Relaxed structures: P63/mmc InSe(0001) on I-42d CdGeAs2(110)

7 cells of InSe(0001) on 2 of CdGeAs2(110), with [1-100] along [1-11]; the film is strained by +1.4% and −4.7% in the plane and +1.1% along its normal. The learned potential PET-MAD placed the film on the substrate, for up to three pairs of terminations. DFT then relaxed up to 6 Å on each side of the interface, with the rest of the substrate held and the rest of the film rigid, and the same atoms of each slab alone.

The strained slab of P63/mmc InSe(0001) alone (42 In and 42 Se atoms), relaxed in r2SCAN+rVV10:
84
Lattice="7.0349 0 0 3.0638 13.4978 0 0 0 35.84" pbc="T T F"
Se 4.257 0.813 6.681
Se 0.674 2.741 6.681
Se 4.127 4.669 6.681
Se 7.58 6.598 6.681
Se 3.997 8.526 6.681
Se 7.45 10.454 6.681
Se 3.868 12.383 6.681
In 1.955 0.843 7.983
In 5.408 2.772 7.983
In 1.826 4.7 7.983
In 5.278 6.628 7.983
In 8.731 8.556 7.983
In 5.149 10.485 7.983
In 8.601 12.413 7.983
In 1.96 0.85 10.77
In 5.413 2.778 10.77
In 1.831 4.706 10.77
In 5.284 6.635 10.77
In 8.736 8.563 10.77
In 5.154 10.491 10.77
In 8.607 12.419 10.77
Se 4.261 0.818 12.07
Se 0.679 2.746 12.07
Se 4.132 4.675 12.07
Se 7.584 6.603 12.07
Se 4.002 8.531 12.07
Se 7.455 10.459 12.07
Se 3.872 12.388 12.07
Se 1.977 0.856 15.221
Se 5.429 2.784 15.221
Se 1.847 4.712 15.221
Se 5.3 6.641 15.221
Se 8.753 8.569 15.221
Se 5.17 10.497 15.221
Se 8.623 12.425 15.221
In 4.277 0.825 16.524
In 0.695 2.753 16.524
In 4.147 4.681 16.524
In 7.6 6.609 16.524
In 4.018 8.538 16.524
In 7.47 10.466 16.524
In 3.888 12.394 16.524
In 4.275 0.828 19.314
In 0.693 2.756 19.314
In 4.146 4.685 19.314
In 7.598 6.613 19.314
In 4.016 8.541 19.314
In 7.469 10.469 19.314
In 3.887 12.398 19.314
Se 1.975 0.861 20.615
Se 5.427 2.789 20.615
Se 1.845 4.717 20.615
Se 5.298 6.645 20.615
Se 8.751 8.574 20.615
Se 5.168 10.502 20.615
Se 8.621 12.43 20.615
Se 4.267 0.808 23.768
Se 0.684 2.736 23.768
Se 4.137 4.665 23.768
Se 7.59 6.593 23.768
Se 4.007 8.521 23.768
Se 7.46 10.449 23.768
Se 3.878 12.377 23.768
In 1.966 0.841 25.067
In 5.419 2.769 25.067
In 1.837 4.698 25.067
In 5.29 6.626 25.067
In 8.742 8.554 25.067
In 5.16 10.482 25.067
In 8.613 12.411 25.067
In 1.953 0.835 27.856
In 5.406 2.764 27.856
In 1.824 4.692 27.856
In 5.276 6.62 27.856
In 8.729 8.548 27.856
In 5.147 10.477 27.856
In 8.599 12.405 27.856
Se 4.255 0.806 29.159
Se 0.673 2.734 29.159
Se 4.125 4.662 29.159
Se 7.578 6.59 29.159
Se 3.996 8.519 29.159
Se 7.448 10.447 29.159
Se 3.866 12.375 29.159
